Relaxed structures from a DFT study of interstitial H near the interface of amorphous Al2O3 on amorphous InGaZn4O7

They can include metastable forms and reference structures, such as a clean host or a free molecule. Learned potentials proposed many of the starting structures, and made any amorphous part.

A periodic cell (Al104Ga22HIn22O310Zn88, charge +1), relaxed in HSE06:
547
Lattice="11 11 0 -11 11 0 0 0 25.5228" pbc="T T T"
Zn 3.572 4.391 0.036
Al -7.375 12.35 0.033
Al 3.622 12.349 0.041
Zn 3.577 15.397 0.047
Zn 0.559 1.345 0.187
O -2.428 7.771 0.153
Zn 0.568 12.358 0.212
O -5.477 14.888 0.157
O 5.526 14.899 0.167
O -2.435 18.767 0.163
Al -0.306 4.594 0.321
Zn 2.238 6.977 0.349
Al -0.306 15.597 0.332
Zn -0.476 7.918 0.433
Zn -5.907 8.63 0.36
Zn 5.089 8.637 0.36
Zn 2.237 17.988 0.37
Zn -0.482 18.917 0.431
Ga -4.354 11.501 0.493
Ga 6.641 11.499 0.494
O -3.989 9.734 0.553
O 6.996 9.729 0.558
In -3.421 5.828 0.662
In -3.424 16.829 0.667
O -7.795 8.85 0.763
O 3.198 8.844 0.756
O 2.998 5.618 1.413
O -4.985 7.207 1.407
O 6.01 7.205 1.405
Zn -2.377 13.291 1.413
Zn 8.621 13.292 1.411
O 3.001 16.622 1.423
O -7.036 12.864 1.686
O 3.965 12.863 1.694
O -0.561 1.557 1.821
O -0.563 12.559 1.834
O -3.221 3.977 2.058
O -0.12 4.486 2.101
O 0.87 7.609 2.082
In -3.246 8.457 2.096
In 7.748 8.455 2.101
O -4.127 12.363 2.093
O 6.871 12.36 2.098
O -3.221 14.976 2.057
O -0.124 15.487 2.114
O 0.876 18.61 2.091
In -5.273 14.201 2.261
In 5.729 14.199 2.266
Zn 4.463 6.529 2.372
Zn 4.47 17.527 2.378
O -2.349 6.584 2.529
O -2.355 17.584 2.538
Zn 1.369 5.707 2.567
Zn -8.623 8.911 2.612
Zn 2.371 8.911 2.607
Zn 1.37 16.707 2.575
Zn -0.264 10.9 2.812
Zn 10.724 10.901 2.798
O -1.457 9.363 2.937
O -1.459 20.36 2.938
O -9.315 10.691 3.036
O 1.691 10.692 3.025
Ga -7.94 11.968 3.046
Zn 0.339 2.804 3.148
Ga 3.062 11.965 3.054
Zn 0.342 13.803 3.159
O 4.878 4.881 3.299
O 4.879 15.879 3.306
Zn -0.497 7.707 3.541
Zn -0.496 18.707 3.544
In -2.058 4.83 3.633
O -7.2 7.917 3.618
O 3.798 7.92 3.612
O -4.041 9.58 3.621
O 6.96 9.582 3.626
In -2.055 15.829 3.634
O 2.185 2.457 3.787
O -6.594 11.021 3.839
O 4.411 11.02 3.846
Zn -4.689 11.645 3.848
O 2.187 13.457 3.795
Zn 6.316 11.647 3.854
O 1.966 5.467 4.439
Zn -5.703 8.939 4.44
Zn 5.288 8.95 4.438
O -5.448 13.547 4.353
O 5.557 13.546 4.362
O 1.966 16.468 4.447
In 3.446 3.865 4.627
Ga -2.361 10.004 4.583
Ga 8.64 10.003 4.585
In 3.446 14.866 4.635
O -0.783 3.406 4.676
O -0.784 14.402 4.687
Zn -5.239 5.718 4.837
O -0.726 11.155 4.788
O 10.273 11.156 4.783
Zn -5.239 16.721 4.83
O 0.926 8.378 4.863
O 0.929 19.382 4.868
O -1.032 6.307 5.009
O -1.028 17.305 5.011
Zn 2.613 7.319 5.074
Zn 2.617 18.319 5.081
Zn -9.987 10.324 5.207
O -3.413 5.023 5.28
Zn 0.995 10.315 5.258
O -3.33 11.417 5.347
O -3.415 16.023 5.277
O 7.672 11.413 5.358
O -4.655 7.37 5.561
O 6.347 7.372 5.557
In 0.393 4.833 5.73
Zn -6.741 11.471 5.725
Zn 4.268 11.481 5.73
In 0.393 15.835 5.739
O -2.074 8.622 5.764
O -2.07 19.62 5.764
Ga -2.879 6.863 5.904
Zn -1.58 12.541 5.931
Zn 9.414 12.527 5.945
Ga -2.877 17.862 5.904
O -6.356 15.642 6.08
O 4.645 15.641 6.087
O -5.915 9.742 6.195
O 5.083 9.742 6.202
O -8.592 11.228 6.212
O 2.417 11.237 6.212
In -4.551 14.223 6.176
In 6.451 14.222 6.186
In -0.262 7.929 6.594
In -0.258 18.935 6.597
O 1.804 3.585 6.679
O 1.809 14.594 6.687
O 3.246 7.73 6.848
Zn -4.369 10.804 6.905
Zn 6.631 10.802 6.917
O 3.246 18.729 6.856
Zn 1.511 1.663 7.036
O -5.627 12.459 7.02
O 5.379 12.46 7.031
Zn 1.524 12.672 7.04
O -2.812 13.456 7.134
O 8.189 13.455 7.147
Zn -5.676 8.135 7.236
Zn 5.327 8.128 7.228
O 0.563 6.159 7.418
Zn 2.785 9.592 7.447
O 0.561 17.162 7.425
O 0.737 9.487 7.452
Zn -8.234 9.588 7.455
O 0.737 20.468 7.49
O -0.302 1.464 7.607
O -0.295 12.474 7.597
O -2.258 6.914 7.724
O -2.263 17.912 7.725
Zn 4.69 5.117 7.969
Zn 4.688 16.121 7.975
Zn 2.33 6.789 8.237
O -4.741 15.042 8.187
O 6.258 15.046 8.193
Zn 2.327 17.792 8.248
O -4.235 9.65 8.446
Ga 1.971 3.835 8.532
O -5.396 6.761 8.544
O 5.607 6.757 8.537
O 6.771 9.652 8.458
Zn -1.3 13.86 8.54
Ga 1.975 14.84 8.541
Zn -1.3 2.858 8.552
Zn 0.045 10.833 8.646
Zn -6.769 12.178 8.571
Zn 4.236 12.187 8.585
Zn 0.038 21.825 8.659
Zn -3.688 5.632 8.838
Zn -4.011 13.357 8.789
Zn 6.99 13.368 8.808
Zn -3.685 16.628 8.832
O -7.164 10.298 8.932
O 3.841 10.304 8.93
O -8.441 13.122 8.91
O 2.562 13.127 8.915
Zn -0.747 5.719 8.959
Zn -0.74 16.721 8.966
O 3.121 5.121 9.116
In -2.672 8.518 9.134
In 8.331 8.512 9.14
O 3.123 16.126 9.126
O -2.21 4.47 9.349
O -2.202 15.47 9.342
O 0.4 4.011 9.43
O 0.406 15.011 9.443
O -1.483 10.12 9.699
O 9.509 10.117 9.716
O 2.364 7.745 9.855
O -5.322 12.403 9.928
O 5.682 12.406 9.945
O 2.366 18.734 9.875
Zn -5.295 10.242 10.09
Zn 5.711 10.246 10.098
O -2.441 13.037 10.059
O 8.56 13.041 10.083
O -0.535 7.119 10.275
O -9.827 10.957 10.268
O 1.177 10.968 10.258
O -0.538 18.116 10.289
O -3.455 7.097 10.414
Zn -5.466 7.282 10.406
Zn 5.536 7.284 10.397
O -3.453 18.091 10.42
In -8.149 9.609 10.701
In 2.856 9.617 10.694
Ga -2.423 11.375 10.82
Ga 8.569 11.37 10.83
In -8.859 12.684 10.986
In 2.139 12.694 10.995
Ga -2.576 3.676 11.112
Ga 1.104 7.261 11.066
Ga -2.575 14.671 11.096
Ga 1.1 18.256 11.083
Zn 3.478 5.105 11.219
O 4.769 8.848 11.247
Zn 3.475 16.106 11.237
O -6.231 8.848 11.257
O -4.395 14.892 11.349
Zn 0.413 4.395 11.393
Zn -0.206 9.967 11.398
O -3.813 10.386 11.361
O 7.18 10.39 11.387
Ga -5.598 13.473 11.381
Ga 5.4 13.467 11.408
O 6.606 14.885 11.367
Zn 0.413 15.395 11.402
Zn -0.211 20.966 11.421
O -7.296 14.182 11.526
O 3.701 14.183 11.528
Zn -2.005 6.949 11.722
Zn -2.007 17.951 11.738
O -1.396 4.926 11.848
O -7.538 11.306 11.845
O 3.471 11.316 11.839
O 4.948 6.146 11.94
O -1.399 15.917 11.857
O -6.053 6.147 11.954
O 1.205 8.809 12.049
O 1.719 5.767 12.052
O 1.714 16.765 12.072
O 1.201 19.804 12.066
O 0.734 2.652 12.171
O -1.198 11.419 12.172
O 9.791 11.424 12.183
O 0.732 13.656 12.198
O -1.589 8.635 12.664
O -1.585 19.637 12.684
Zn -4.536 5.289 12.781
O -2.556 13.602 12.838
Zn -4.525 16.305 12.764
O -2.541 2.635 12.901
Zn -6.263 7.851 12.992
Zn 4.743 7.852 12.979
Zn -3.239 9.585 13.013
Zn 7.764 9.588 13.037
Ga -0.812 1.973 13.135
O -5.383 12.629 13.119
Ga -0.824 12.968 13.139
O 5.62 12.634 13.152
Al -6.884 11.527 13.434
Al 4.112 11.532 13.437
O -3.005 6.219 13.615
O -3 17.226 13.621
Zn 0.036 8.566 13.691
Zn 0.04 19.552 13.716
Zn -1.331 5.274 13.796
Zn -1.339 16.253 13.806
O 3.02 7.532 13.886
O 3.013 18.529 13.904
Al 2.019 6.071 14.023
Zn -6.702 14.259 14.037
O -4.646 8.338 14.13
O 6.348 8.309 14.129
Ga -3.898 13.424 14.062
Ga 7.109 13.428 14.122
Zn 4.29 14.251 14.097
Al 2.005 17.067 14.056
Zn 1.571 2.674 14.157
O 2.727 4.43 14.239
O 0.242 6.655 14.237
Zn 1.554 13.663 14.177
O 4.234 9.979 14.349
O 3.179 12.645 14.322
O -7.8 12.655 14.321
O -4.824 15.067 14.322
O 6.172 15.069 14.35
O 2.689 15.412 14.262
O 0.212 17.628 14.256
O 0.194 1.238 14.432
O -0.462 3.728 14.404
O -6.75 9.99 14.377
O 0.171 12.225 14.45
O -0.588 14.654 14.444
O 7.217 10.629 14.624
O -3.769 10.663 14.587
O 1.246 9.614 14.862
O 1.251 20.617 14.87
Al -3.421 7.3 14.965
Al -8.127 8.916 14.967
Al 2.867 8.912 14.954
Al -3.417 18.301 14.982
Al -5.161 9.77 15.264
Al 5.797 9.751 15.259
Al -10.634 10.991 15.568
Al 0.372 10.978 15.58
O -3.194 12.908 15.706
O -1.925 7.763 15.827
O 7.793 12.886 15.774
Al -2.84 11.205 15.944
O -1.938 18.777 15.875
O 4.363 5.695 16.009
O 1.848 6.019 16.001
O -1.292 10.385 15.963
O 9.711 10.399 15.96
Al 8.13 11.178 15.991
Al -5.112 15.758 16.04
O 4.32 16.681 16.012
O 1.815 17.01 16.018
Al -0.23 3.77 16.116
Al 2.971 4.436 16.14
Al 0.203 6.704 16.058
Al 5.882 15.797 16.057
Al 0.156 17.659 16.084
O -4.253 6.428 16.22
O -6.41 14.247 16.151
O 4.57 14.244 16.168
Al -0.34 14.67 16.154
Al 2.928 15.438 16.165
O 1.5 3.254 16.263
O 1.425 14.25 16.284
O -4.124 17.336 16.265
O -0.86 5.411 16.616
O -7.795 8.407 16.61
O 3.184 8.405 16.601
O -5.617 11.176 16.577
O 5.325 11.158 16.565
O -0.931 16.343 16.613
O 6.363 8.89 16.707
O -4.446 8.999 16.731
Al -1.281 8.919 16.949
O -3.594 4.189 16.961
O -3.63 15.12 16.981
Al -1.26 19.948 16.976
O 0.328 8.182 17.083
O -10.116 11.541 17.075
O 0.872 11.542 17.09
Al -6.188 12.782 17.089
Al 4.835 12.783 17.108
O 0.329 19.156 17.083
O -1.159 2.886 17.25
Al 3.493 6.495 17.389
O -1.225 13.743 17.36
Al 3.508 17.496 17.404
Al 1.609 1.996 17.53
Al 1.616 12.993 17.544
Al -3.129 13.48 17.471
Al 7.958 13.554 17.514
Al -2.54 16.405 17.503
Al -2.41 5.349 17.563
O 7.734 11 17.73
O -3.17 11.262 17.746
Al -4.552 7.486 17.783
Al 6.397 7.473 17.814
Al 1.922 8.644 17.839
Al 1.919 19.635 17.832
O 3.076 4.721 17.927
O -7.722 12.517 17.93
O 3.279 12.53 17.942
O 3.071 15.726 17.945
Al -4.859 10.309 18.007
Al 6.078 10.252 17.981
O -4.864 13.336 18.207
O 6.168 13.354 18.191
O -5.973 6.606 18.432
O 5.001 6.572 18.432
O -3.199 6.6 18.548
O 2.409 7.185 18.627
O -1.578 9.404 18.645
O -3.251 17.616 18.593
O 2.416 18.186 18.632
O -1.514 20.431 18.668
O -8.785 10.026 18.831
O 2.225 10.034 18.836
O 1.087 2.942 18.92
O 1.093 13.965 18.923
Al -0.809 3.062 19.107
O -1.837 4.563 19.116
O 5.963 8.832 19.081
O -4.989 8.856 19.066
O 8.78 12.897 19.08
Al -0.739 14.197 19.127
O -1.851 15.606 19.087
Al 8.934 11.138 19.232
Al -7.673 11.327 19.242
O -5.907 11.148 19.339
Al -2.007 11.096 19.251
O 5.092 11.151 19.33
Al 3.334 11.342 19.252
O -2.268 13 19.335
Al 2.483 4.185 19.469
Al 2.528 15.206 19.509
Al -5.333 14.13 19.692
Al 5.741 14.102 19.709
O -4.556 4.702 20.035
Al -1.008 8.478 20.038
O -4.573 15.696 20.035
O 1.131 5.29 20.072
Al -5.814 5.943 20.061
Al 5.178 5.949 20.073
O 0.717 8.422 20.124
O -7.094 14.104 20.101
O 3.947 14.106 20.108
O 1.125 16.292 20.076
Al -2.827 16.659 20.148
Al -0.992 19.517 20.066
Al -2.833 5.62 20.152
O -0.348 11.279 20.197
H -2.706 13.161 20.178
O 0.733 19.413 20.151
Al 2.034 6.948 20.333
O 10.672 11.253 20.257
Al 2.023 17.967 20.335
Al -9.823 10.148 20.415
Al 1.174 10.147 20.4
O -1.661 6.975 20.46
O -3.255 10.864 20.522
O -1.664 18.01 20.465
O 3.565 5.583 20.637
Al -5.949 8.644 20.55
Al 5.035 8.65 20.573
O 7.757 10.804 20.554
O 3.57 16.575 20.628
O -8.555 11.417 20.776
O 2.418 11.438 20.773
O -0.464 3.021 20.941
Al -4.919 11.364 20.895
Al 6.112 11.353 20.87
O -7.677 8.332 20.968
O 3.305 8.338 20.974
O -0.45 14.043 20.951
O -5.079 13.107 21.11
O 5.921 13.081 21.139
O -5.137 7.161 21.17
O 5.852 7.165 21.185
Al 0.566 4.357 21.425
Al 0.583 15.385 21.453
O -1.513 9.2 21.589
O -1.477 20.194 21.646
Al -0.25 1.421 21.668
O -5.69 9.972 21.657
O 5.289 9.995 21.654
Al -0.22 12.421 21.667
Al -6.754 13.649 21.843
Al 4.283 13.638 21.845
O 2.189 3.763 22.043
O -2.647 5.554 22.022
O 2.191 14.776 22.047
O -2.631 16.556 22.013
O 1.834 6.643 22.132
O 1.84 17.637 22.135
Al -1.979 7.296 22.176
Al -2.605 10.491 22.198
Al 8.41 10.493 22.223
Al -1.968 18.31 22.188
O 0.891 10.137 22.32
O -10.052 10.084 22.353
Al 3.28 5.337 22.506
O -1.774 12.147 22.464
O 9.238 12.131 22.522
Al 3.291 16.338 22.509
Al -8.647 11.323 22.567
Al 2.348 11.335 22.567
Al -8.013 8.069 22.738
Al 2.983 8.063 22.744
O -7.023 12.143 22.73
O 3.962 12.151 22.747
O -6.282 15.086 22.81
O 4.722 15.086 22.817
O 1.078 1.62 22.923
O -0.226 4.833 22.948
O -4.165 11.348 22.941
O 1.078 12.638 22.929
O -3.366 7.946 22.994
O 7.633 7.939 23.004
O 6.836 11.331 22.975
O -0.222 15.833 22.97
O -6.778 6.829 23.146
Al -5.018 7.218 23.07
Al 5.978 7.218 23.079
O 4.215 6.824 23.157
O -0.562 7.517 23.237
Al -2.053 4.594 23.338
Al -2.053 15.611 23.348
O -0.558 18.501 23.266
Al -0.39 9.325 23.36
Al -5.937 10.556 23.379
Al 5.064 10.569 23.376
O -3.435 14.383 23.389
O 7.556 14.384 23.398
Al -0.382 20.316 23.366
O -7.74 9.853 23.47
O 3.23 9.858 23.459
Al -3.089 12.663 23.539
Al 7.9 12.663 23.541
Al 0.812 6.367 23.639
Al 0.826 17.37 23.657
Al 1.655 3.267 23.767
Al 1.662 14.278 23.779
O -2.044 9.966 23.857
O 8.964 9.952 23.888
Al -4.954 15.219 23.997
Al 6.047 15.226 24.004
O 2.277 5.094 24.081
O -5.242 8.874 24.076
O 5.744 8.872 24.071
O 2.286 16.098 24.087
O -4.455 5.887 24.205
O 1.933 7.878 24.202
O -4.45 16.877 24.201
O 1.949 18.873 24.209
Al -3.295 8.894 24.54
Al 7.702 8.893 24.547
O -7.968 13.735 24.742
O 3.031 13.74 24.76
Al -8.878 9.577 24.993
Al 2.115 9.58 24.994
O 0.4 3.171 25.084
O -1.922 4.748 25.116
O 0.295 9.547 25.057
O -5.945 11.421 25.059
O 5.044 11.414 25.067
O 0.403 14.176 25.096
O -1.922 15.75 25.125
O 0.303 20.541 25.072
O -2.976 12.465 25.255
O 8.011 12.473 25.263
O 0.339 6.166 25.401
O 0.348 17.165 25.418
O -8.821 11.327 25.485
O 2.174 11.328 25.491
